Relaxed structures from a DFT study of atomic I adsorbed on Si-terminated IrSi(011) (axes b < a < c)

They can include metastable forms and reference structures, such as a clean host or a free molecule. Learned potentials proposed many of the starting structures, and made any amorphous part.

A slab (IIr48Si48), relaxed in rev-vdW-DF2 with the first 48 atoms held:
97
Lattice="13.176 0 0 -5.5698 11.9409 0 0 0 22.5" pbc="T T F"
Si 6.923 2.416 6
Si -0.296 2.818 6
Si 2.237 5.401 6
Si 8.194 5.803 6
Si -2.449 8.386 6
Si 3.507 8.788 6
Si 6.04 11.371 6
Si -1.179 11.774 6
Ir 0.398 0.6 6.788
Ir 4.62 2.107 6.788
Ir 8.888 3.585 6.788
Ir -0.066 5.092 6.788
Ir 4.201 6.571 6.788
Ir 8.423 8.078 6.788
Ir -0.485 9.556 6.788
Ir 3.737 11.063 6.788
Ir 6.696 0.194 7.05
Ir 10.963 1.672 7.05
Ir 2.009 3.179 7.05
Ir 6.277 4.657 7.05
Ir -2.677 6.164 7.05
Ir 1.59 7.643 7.05
Ir 5.812 9.15 7.05
Ir -3.096 10.628 7.05
Si 2.703 0.961 7.837
Si 8.66 1.364 7.837
Si 11.193 3.947 7.837
Si 3.973 4.349 7.837
Si 6.506 6.932 7.837
Si -0.713 7.334 7.837
Si 1.82 9.917 7.837
Si 7.777 10.319 7.837
Si 12.434 0.724 8.916
Si 5.215 1.126 8.916
Si 7.747 3.709 8.916
Si 0.528 4.111 8.916
Si 3.061 6.694 8.916
Si 9.018 7.096 8.916
Si -1.625 9.68 8.916
Si 4.331 10.082 8.916
Ir 10.131 0.415 9.704
Ir 1.222 1.894 9.704
Ir 5.444 3.401 9.704
Ir 9.712 4.879 9.704
Ir 0.758 6.386 9.704
Ir 5.025 7.864 9.704
Ir -3.929 9.371 9.704
Ir 0.339 10.849 9.704
Ir 3.313 0 9.917
Ir 7.526 1.505 9.907
Ir -1.383 2.98 9.915
Ir 2.848 4.496 9.917
Ir -1.843 7.479 9.919
Ir 2.429 8.951 9.915
Ir 6.643 10.465 9.917
Ir 7.115 5.974 9.957
Si 2.637 11.231 10.748
Si 3.505 2.281 10.75
Si 9.479 2.663 10.795
Si -1.169 5.259 10.757
Si 4.816 5.653 10.768
Si 7.309 8.269 10.756
Si 0.137 8.626 10.753
Si -4.55 11.615 10.756
Si 6.174 2.531 11.845
Si 0.118 2.18 11.881
Si 8.653 5.171 11.868
Si 1.481 5.524 11.885
Si 3.942 8.159 11.883
Si -3.205 8.518 11.886
Si -0.752 11.129 11.883
Si 5.271 11.5 11.884
Ir 6.87 0.326 12.578
Ir 10.988 1.897 12.607
Ir 2.165 3.303 12.605
Ir 6.358 4.873 12.62
Ir -2.5 6.302 12.617
Ir 1.647 7.857 12.609
Ir 5.983 9.298 12.619
Ir -3.052 10.854 12.615
Ir 4.226 1.39 12.806
Ir -0.462 4.373 12.832
Ir 3.723 5.896 12.844
Ir 8.023 7.363 12.805
Ir -0.967 8.89 12.824
Ir 3.331 10.343 12.827
Ir 7.506 11.877 12.818
Ir 8.407 2.934 12.975
Si 9.125 0.679 13.434
Si 1.879 1.098 13.422
Si 4.396 3.664 13.412
Si 10.415 4.097 13.447
Si -0.239 6.657 13.418
Si 5.673 7.104 13.432
Si 8.244 9.641 13.419
Si 1.005 10.055 13.432
I 6.883 3.817 15.181

A slab (IIr48Si48), relaxed in rev-vdW-DF2 with the first 48 atoms held:
97
Lattice="13.176 0 0 -5.5698 11.9409 0 0 0 22.5" pbc="T T F"
Si 6.923 2.416 6
Si -0.296 2.818 6
Si 2.237 5.401 6
Si 8.194 5.803 6
Si -2.449 8.386 6
Si 3.507 8.788 6
Si 6.04 11.371 6
Si -1.179 11.774 6
Ir 0.398 0.6 6.788
Ir 4.62 2.107 6.788
Ir 8.888 3.585 6.788
Ir -0.066 5.092 6.788
Ir 4.201 6.571 6.788
Ir 8.423 8.078 6.788
Ir -0.485 9.556 6.788
Ir 3.737 11.063 6.788
Ir 6.696 0.194 7.05
Ir 10.963 1.672 7.05
Ir 2.009 3.179 7.05
Ir 6.277 4.657 7.05
Ir -2.677 6.164 7.05
Ir 1.59 7.643 7.05
Ir 5.812 9.15 7.05
Ir -3.096 10.628 7.05
Si 2.703 0.961 7.837
Si 8.66 1.364 7.837
Si 11.193 3.947 7.837
Si 3.973 4.349 7.837
Si 6.506 6.932 7.837
Si -0.713 7.334 7.837
Si 1.82 9.917 7.837
Si 7.777 10.319 7.837
Si 12.434 0.724 8.916
Si 5.215 1.126 8.916
Si 7.747 3.709 8.916
Si 0.528 4.111 8.916
Si 3.061 6.694 8.916
Si 9.018 7.096 8.916
Si -1.625 9.68 8.916
Si 4.331 10.082 8.916
Ir 10.131 0.415 9.704
Ir 1.222 1.894 9.704
Ir 5.444 3.401 9.704
Ir 9.712 4.879 9.704
Ir 0.758 6.386 9.704
Ir 5.025 7.864 9.704
Ir -3.929 9.371 9.704
Ir 0.339 10.849 9.704
Ir 7.53 1.51 9.917
Ir -1.374 2.989 9.917
Ir 2.841 4.492 9.916
Ir 7.114 5.963 9.907
Ir 2.432 8.952 9.917
Ir 6.647 10.455 9.915
Ir -2.257 11.939 9.919
Ir -1.838 7.481 9.958
Si 9.517 2.648 10.75
Si 4.818 5.645 10.747
Si 3.514 2.278 10.754
Si -1.158 5.262 10.769
Si 7.338 8.223 10.796
Si 0.16 8.627 10.756
Si 2.634 11.235 10.757
Si -4.554 11.613 10.757
Si 8.616 5.174 11.845
Si 0.135 2.186 11.885
Si 6.16 2.529 11.882
Si 1.483 5.529 11.882
Si 3.95 8.146 11.884
Si -3.215 8.535 11.868
Si -0.74 11.144 11.887
Si 5.288 11.477 11.881
Ir 6.882 0.33 12.617
Ir 11.01 1.867 12.605
Ir 2.181 3.322 12.611
Ir 6.324 4.871 12.576
Ir -2.516 6.33 12.626
Ir 1.653 7.86 12.619
Ir 6.007 9.268 12.608
Ir -3.047 10.848 12.616
Ir 4.221 1.389 12.825
Ir 8.405 2.925 12.805
Ir -0.474 4.375 12.844
Ir 3.722 5.899 12.827
Ir -0.962 8.891 12.804
Ir 3.347 10.33 12.818
Ir 7.52 11.879 12.832
Ir 8.038 7.367 12.981
Si 9.133 0.674 13.422
Si 1.889 1.106 13.418
Si 4.444 3.669 13.432
Si 10.394 4.04 13.409
Si -0.204 6.652 13.433
Si 5.69 7.064 13.433
Si 8.242 9.679 13.447
Si 1.008 10.054 13.418
I 9.476 6.362 15.185

A slab (IIr48Si48), relaxed in rev-vdW-DF2 with the first 48 atoms held:
97
Lattice="13.176 0 0 -5.5698 11.9409 0 0 0 22.5" pbc="T T F"
Si 6.923 2.416 6
Si -0.296 2.818 6
Si 2.237 5.401 6
Si 8.194 5.803 6
Si -2.449 8.386 6
Si 3.507 8.788 6
Si 6.04 11.371 6
Si -1.179 11.774 6
Ir 0.398 0.6 6.788
Ir 4.62 2.107 6.788
Ir 8.888 3.585 6.788
Ir -0.066 5.092 6.788
Ir 4.201 6.571 6.788
Ir 8.423 8.078 6.788
Ir -0.485 9.556 6.788
Ir 3.737 11.063 6.788
Ir 6.696 0.194 7.05
Ir 10.963 1.672 7.05
Ir 2.009 3.179 7.05
Ir 6.277 4.657 7.05
Ir -2.677 6.164 7.05
Ir 1.59 7.643 7.05
Ir 5.812 9.15 7.05
Ir -3.096 10.628 7.05
Si 2.703 0.961 7.837
Si 8.66 1.364 7.837
Si 11.193 3.947 7.837
Si 3.973 4.349 7.837
Si 6.506 6.932 7.837
Si -0.713 7.334 7.837
Si 1.82 9.917 7.837
Si 7.777 10.319 7.837
Si 12.434 0.724 8.916
Si 5.215 1.126 8.916
Si 7.747 3.709 8.916
Si 0.528 4.111 8.916
Si 3.061 6.694 8.916
Si 9.018 7.096 8.916
Si -1.625 9.68 8.916
Si 4.331 10.082 8.916
Ir 10.131 0.415 9.704
Ir 1.222 1.894 9.704
Ir 5.444 3.401 9.704
Ir 9.712 4.879 9.704
Ir 0.758 6.386 9.704
Ir 5.025 7.864 9.704
Ir -3.929 9.371 9.704
Ir 0.339 10.849 9.704
Ir 7.53 1.499 9.915
Ir -1.374 2.984 9.919
Ir 2.844 4.495 9.917
Ir 7.116 5.974 9.917
Ir -1.845 7.478 9.916
Ir 2.427 8.949 9.907
Ir -2.255 11.937 9.917
Ir 6.651 10.466 9.958
Si 0.132 8.63 10.748
Si 3.518 2.28 10.757
Si 9.505 2.657 10.758
Si -1.172 5.263 10.755
Si 4.83 5.633 10.75
Si 7.331 8.247 10.77
Si 2.652 11.208 10.796
Si -4.526 11.613 10.756
Si 3.931 8.161 11.845
Si 0.144 2.191 11.886
Si 6.172 2.524 11.881
Si 8.626 5.173 11.885
Si 1.474 5.516 11.883
Si -3.202 8.516 11.883
Si -0.736 11.133 11.884
Si 5.275 11.522 11.868
Ir 6.891 0.315 12.608
Ir 11.014 1.894 12.617
Ir 2.197 3.317 12.617
Ir 6.325 4.854 12.606
Ir -2.505 6.309 12.611
Ir 1.638 7.858 12.577
Ir 5.974 9.318 12.627
Ir -3.033 10.847 12.619
Ir 4.231 1.377 12.819
Ir 8.404 2.926 12.833
Ir -0.464 4.376 12.826
Ir 3.719 5.912 12.806
Ir 8.017 7.362 12.846
Ir -0.964 8.886 12.828
Ir 7.529 11.878 12.805
Ir 3.352 10.355 12.981
Si 9.126 0.725 13.447
Si 1.892 1.101 13.419
Si 4.448 3.662 13.422
Si 10.38 4.093 13.418
Si -0.241 6.656 13.432
Si 5.708 7.028 13.41
Si 8.287 9.639 13.433
Si 1.005 10.051 13.433
I 4.792 9.346 15.185
